Relaxed crystal structures

GdCl3 (P63/m), relaxed in PBE:
{"group": "P6_3/m", "cell": {"a": 7.586, "c": 4.052}, "sites": [["Gd", "2c", "1/3", "2/3", 0.25], ["Cl", "6h", 0.3955, 0.0927, 0.25]]}

Gd2NCl3 (Ibam), relaxed in PBE:
{"group": "Ibam", "cell": {"a": 13.238, "b": 6.755, "c": 6.074}, "sites": [["Gd", "8j", 0.0917, 0.1724, 0], ["N", "4a", 0, 0, 0.25], ["Cl", "4b", 0.5, 0, 0.25], ["Cl", "8j", 0.2074, 0.8354, 0]]}

Gd2CCl2 (P-3m1), relaxed in PBE:
{"group": "P-3m1", "cell": {"a": 3.775, "c": 10.204}, "sites": [["C", "1a", 0, 0, 0], ["Gd", "2d", "1/3", "2/3", 0.1345], ["Cl", "2d", "2/3", "1/3", 0.3065]]}

Gd6C3Cl5 (C2/m), relaxed in PBE:
{"group": "C2/m", "cell": {"a": 16.522, "b": 3.707, "c": 12.886, "beta": 127.1}, "sites": [["Gd", "4i", 0.0734, 0.5, 0.2194], ["Gd", "4i", 0.9567, 0, 0.3425], ["Gd", "4i", 0.3187, 0, 0.4569], ["C", "4i", 0.1251, 0, 0.3732], ["C", "2d", 0, 0.5, 0.5], ["Cl", "2a", 0, 0, 0], ["Cl", "4i", 0.1214, 0.5, 0.8652], ["Cl", "4i", 0.251, 0.5, 0.2467]]}

EuGd3C2Cl3 (P21/m), relaxed in PBE:
{"group": "P2_1/m", "cell": {"a": 9.323, "b": 3.807, "c": 12.014, "beta": 101.04}, "sites": [["Eu", "2e", 0.4452, 0.25, 0.8244], ["Gd", "2e", 0.717, 0.75, 0.7058], ["Gd", "2e", 0.0101, 0.25, 0.6171], ["Gd", "2e", 0.3569, 0.75, 0.543], ["C", "2e", 0.5413, 0.25, 0.6403], ["C", "2e", 0.8495, 0.75, 0.5439], ["Cl", "2e", 0.6414, 0.75, 0.9401], ["Cl", "2e", 0.9157, 0.25, 0.8241], ["Cl", "2e", 0.2205, 0.75, 0.7491]]}

Gd2NHCl2 (P-4m2), relaxed in PBE:
{"group": "P-4m2", "cell": {"a": 3.708, "c": 8.742}, "sites": [["Gd", "2g", 0, 0.5, 0.1472], ["N", "1a", 0, 0, 0], ["H", "1b", 0.5, 0.5, 0], ["Cl", "2g", 0, 0.5, 0.6854]]}

Gd2NCl2F (P-4m2), relaxed in PBE:
{"group": "P-4m2", "cell": {"a": 3.964, "c": 6.947}, "sites": [["Gd", "2g", 0, 0.5, 0.1767], ["N", "1a", 0, 0, 0], ["F", "1b", 0.5, 0.5, 0], ["Cl", "2g", 0, 0.5, 0.6295]]}

Gd2NHCl2 (Pccm), relaxed in PBE:
{"group": "Pccm", "cell": {"a": 5.45, "b": 7.048, "c": 5.664}, "sites": [["Gd", "4q", 0.2185, 0.1742, 0], ["N", "2e", 0, 0, 0.25], ["H", "2f", 0.5, 0, 0.25], ["Cl", "4q", 0.2574, 0.6371, 0]]}

Eu2GdO2Cl3 (C2/m), relaxed in PBE:
{"group": "C2/m", "cell": {"a": 19.386, "b": 5.809, "c": 9.228, "beta": 134.96}, "sites": [["Gd", "4i", 0.302, 0, 0.1482], ["Eu", "4i", 0.4547, 0.5, 0.1693], ["Eu", "4i", 0.1818, 0.5, 0.2164], ["O", "8j", 0.3194, 0.2494, -0.0106], ["Cl", "4i", 0.3851, 0.5, 0.3898], ["Cl", "4i", 0.5323, 0, 0.2466], ["Cl", "4i", 0.1542, 0, 0.2883]]}

Gd3C2Cl3 (P21/m), relaxed in PBE:
{"group": "P2_1/m", "cell": {"a": 7.878, "b": 3.744, "c": 12.271, "beta": 88.82}, "sites": [["Gd", "2e", 0.9222, 0.25, 0.8862], ["Gd", "2e", 0.3315, 0.25, 0.8644], ["Gd", "2e", 0.1481, 0.75, 0.6333], ["C", "2e", 0.1295, 0.75, 0.928], ["C", "2e", 0.1361, 0.75, 0.8141], ["Cl", "2e", 0.6179, 0.75, 0.8836], ["Cl", "2e", 0.8855, 0.25, 0.6116], ["Cl", "2e", 0.4031, 0.25, 0.6343]]}

Gd2Cl3 (C2/m), relaxed in PBE:
{"group": "C2/m", "cell": {"a": 15.754, "b": 3.959, "c": 10.449, "beta": 118.66}, "sites": [["Gd", "4i", 0.0883, 0, 0.9484], ["Gd", "4i", 0.1383, 0.5, 0.2933], ["Cl", "4i", 0.2254, 0.5, 0.118], ["Cl", "4i", 0.9543, 0.5, 0.2619], ["Cl", "4i", 0.16, 0, 0.5041]]}

Gd2NCl3 (C2/c), relaxed in PBE:
{"group": "C2/c", "cell": {"a": 13.768, "b": 6.769, "c": 6.152, "beta": 105.9}, "sites": [["Gd", "8f", 0.0914, 0.172, 0.0485], ["N", "4e", 0, 0.0091, 0.25], ["Cl", "4e", 0, 0.5005, 0.25], ["Cl", "8f", 0.2178, 0.1403, 0.7392]]}
